Relaxed surfaces of SiGaAs (Imm2)

Miller indices refer to the conventional cell with roughly a = 3.9 Å, b = 35.7 Å, c = 5.6 Å. A slab's termination, or an adsorbate's site, needn't be the most stable one. Unless it was free, the lattice is the bulk crystal's, which may come from another functional.

A (010) slab with O added as an adsorbate (12 As, 12 Ga, 1 O and 12 Si atoms), relaxed in r2SCAN with the first 28 atoms held:
37
Lattice="3.9476 5.5877 0 -3.9476 5.5877 0 0 0 29.7771" pbc="T T F"
As -1.974 7.271 5.504
As 1.974 7.271 5.504
Ga 0 0.486 6.172
Ga 0 6.073 6.172
Ga -1.974 2.859 7.678
Ga 1.974 2.859 7.678
As 0 4.283 7.769
As 0 9.871 7.769
As -1.974 7.063 9.758
As 1.974 7.063 9.758
Ga 0 0.001 9.856
Ga 0 5.589 9.856
Si 0 4.119 11.75
Si 0 9.707 11.75
Si -1.974 8.366 11.768
Si 1.974 8.366 11.768
Si 0 5.528 13.639
Si -1.974 6.886 13.639
Si 1.974 6.886 13.639
Si 0 11.115 13.639
Si 0 4.119 15.527
Si -1.974 8.366 15.509
Si 1.974 8.366 15.509
Si 0 9.707 15.527
Ga 0 0.001 17.422
Ga 0 5.589 17.422
As -1.974 7.063 17.519
As 1.974 7.063 17.519
As 0.056 4.348 19.539
As -0.022 9.796 19.455
Ga 1.941 2.767 19.644
Ga -1.91 2.906 19.587
Ga 0.214 6.212 21.08
Ga 3.758 5.792 21.206
As 2.155 7.401 21.796
As -1.707 7.368 21.947
O -2.645 5.854 22.219

A (010) slab with O added as an adsorbate (12 As, 12 Ga, 1 O and 12 Si atoms), relaxed in r2SCAN with the first 28 atoms held:
37
Lattice="3.9476 5.5877 0 -3.9476 5.5877 0 0 0 29.7771" pbc="T T F"
As -1.974 7.271 5.504
As 1.974 7.271 5.504
Ga 0 0.486 6.172
Ga 0 6.073 6.172
Ga -1.974 2.859 7.678
Ga 1.974 2.859 7.678
As 0 4.283 7.769
As 0 9.871 7.769
As -1.974 7.063 9.758
As 1.974 7.063 9.758
Ga 0 0.001 9.856
Ga 0 5.589 9.856
Si 0 4.119 11.75
Si 0 9.707 11.75
Si -1.974 8.366 11.768
Si 1.974 8.366 11.768
Si 0 5.528 13.639
Si -1.974 6.886 13.639
Si 1.974 6.886 13.639
Si 0 11.115 13.639
Si 0 4.119 15.527
Si -1.974 8.366 15.509
Si 1.974 8.366 15.509
Si 0 9.707 15.527
Ga 0 0.001 17.422
Ga 0 5.589 17.422
As -1.974 7.063 17.519
As 1.974 7.063 17.519
Ga 1.975 2.875 19.526
As -0.001 4.309 19.534
As 0 9.902 19.536
Ga -1.976 2.858 19.633
Ga -0.142 0.418 21.257
Ga 0.128 6 21.251
As -1.977 7.188 21.647
As 1.964 7.381 21.884
O 1.984 2.933 22.659

A (010) slab with S added as an adsorbate (12 As, 12 Ga, 1 S and 12 Si atoms), relaxed in r2SCAN with the first 28 atoms held:
37
Lattice="3.9476 5.5877 0 -3.9476 5.5877 0 0 0 29.7771" pbc="T T F"
As -1.974 7.271 5.504
As 1.974 7.271 5.504
Ga 0 0.486 6.172
Ga 0 6.073 6.172
Ga -1.974 2.859 7.678
Ga 1.974 2.859 7.678
As 0 4.283 7.769
As 0 9.871 7.769
As -1.974 7.063 9.758
As 1.974 7.063 9.758
Ga 0 0.001 9.856
Ga 0 5.589 9.856
Si 0 4.119 11.75
Si 0 9.707 11.75
Si -1.974 8.366 11.768
Si 1.974 8.366 11.768
Si 0 5.528 13.639
Si -1.974 6.886 13.639
Si 1.974 6.886 13.639
Si 0 11.115 13.639
Si 0 4.119 15.527
Si -1.974 8.366 15.509
Si 1.974 8.366 15.509
Si 0 9.707 15.527
Ga 0 0.001 17.422
Ga 0 5.589 17.422
As -1.974 7.063 17.519
As 1.974 7.063 17.519
Ga -1.959 2.892 19.501
As 0.069 4.275 19.486
Ga -1.895 8.4 19.645
As 0.013 9.953 19.559
Ga 0.007 0.614 21.194
Ga -0.871 5.194 21.491
As 1.855 7.286 21.654
As -1.924 7.299 21.864
S -1.505 3.528 22.881

A (010) slab with S added as an adsorbate (12 As, 12 Ga, 1 S and 12 Si atoms), relaxed in r2SCAN with the first 28 atoms held:
37
Lattice="3.9476 5.5877 0 -3.9476 5.5877 0 0 0 29.7771" pbc="T T F"
As -1.974 7.271 5.504
As 1.974 7.271 5.504
Ga 0 0.486 6.172
Ga 0 6.073 6.172
Ga -1.974 2.859 7.678
Ga 1.974 2.859 7.678
As 0 4.283 7.769
As 0 9.871 7.769
As -1.974 7.063 9.758
As 1.974 7.063 9.758
Ga 0 0.001 9.856
Ga 0 5.589 9.856
Si 0 4.119 11.75
Si 0 9.707 11.75
Si -1.974 8.366 11.768
Si 1.974 8.366 11.768
Si 0 5.528 13.639
Si -1.974 6.886 13.639
Si 1.974 6.886 13.639
Si 0 11.115 13.639
Si 0 4.119 15.527
Si -1.974 8.366 15.509
Si 1.974 8.366 15.509
Si 0 9.707 15.527
Ga 0 0.001 17.422
Ga 0 5.589 17.422
As -1.974 7.063 17.519
As 1.974 7.063 17.519
As 0.002 4.23 19.474
As -0.001 9.963 19.543
Ga -2.022 2.866 19.62
Ga -1.907 8.425 19.578
Ga -0.241 0.635 21.102
Ga 0.046 5.739 21.323
As 1.719 7.339 21.823
As -2.393 7.629 21.884
S -1.671 5.608 22.718

A (010) slab (12 As, 12 Ga and 12 Si atoms), relaxed in r2SCAN with the first 28 atoms held:
36
Lattice="3.9476 5.5877 0 -3.9476 5.5877 0 0 0 29.7771" pbc="T T F"
As -1.974 7.271 5.504
As 1.974 7.271 5.504
Ga 0 0.486 6.172
Ga 0 6.073 6.172
Ga -1.974 2.859 7.678
Ga 1.974 2.859 7.678
As 0 4.283 7.769
As 0 9.871 7.769
As -1.974 7.063 9.758
As 1.974 7.063 9.758
Ga 0 0.001 9.856
Ga 0 5.589 9.856
Si 0 4.119 11.75
Si 0 9.707 11.75
Si -1.974 8.366 11.768
Si 1.974 8.366 11.768
Si 0 5.528 13.639
Si -1.974 6.886 13.639
Si 1.974 6.886 13.639
Si 0 11.115 13.639
Si 0 4.119 15.527
Si -1.974 8.366 15.509
Si 1.974 8.366 15.509
Si 0 9.707 15.527
Ga 0 0.001 17.422
Ga 0 5.589 17.422
As -1.974 7.063 17.519
As 1.974 7.063 17.519
As 0.008 4.284 19.508
As 0.008 9.873 19.509
Ga -1.967 2.862 19.597
Ga 1.982 2.862 19.598
Ga 0.016 0.491 21.102
Ga 0.015 6.078 21.1
As -1.958 7.275 21.772
As 1.988 7.275 21.771
